Relaxed crystal structures

Ca5Ag3 (I4/mcm), relaxed in PBE:
{"group": "I4/mcm", "cell": {"a": 8.015, "c": 14.928}, "sites": [["Ca", "4c", 0, 0, 0], ["Ca", "16l", 0.1678, 0.6678, 0.1455], ["Ag", "4a", 0, 0, 0.25], ["Ag", "8h", 0.3737, 0.8737, 0]]}

Ca5Sn3 (I4/mcm), relaxed in PBE:
{"group": "I4/mcm", "cell": {"a": 8.161, "c": 15.475}, "sites": [["Ca", "4c", 0, 0, 0], ["Ca", "16l", 0.1752, 0.6752, 0.1426], ["Sn", "4a", 0, 0, 0.25], ["Sn", "8h", 0.3744, 0.8744, 0]]}

LiCa4As2Te (I4/mcm), relaxed in PBE:
{"group": "I4/mcm", "cell": {"a": 8.009, "c": 13.817}, "sites": [["Li", "4c", 0, 0, 0], ["Ca", "16l", 0.1519, 0.6519, 0.1274], ["Te", "4a", 0, 0, 0.25], ["As", "8h", 0.3438, 0.8438, 0]]}
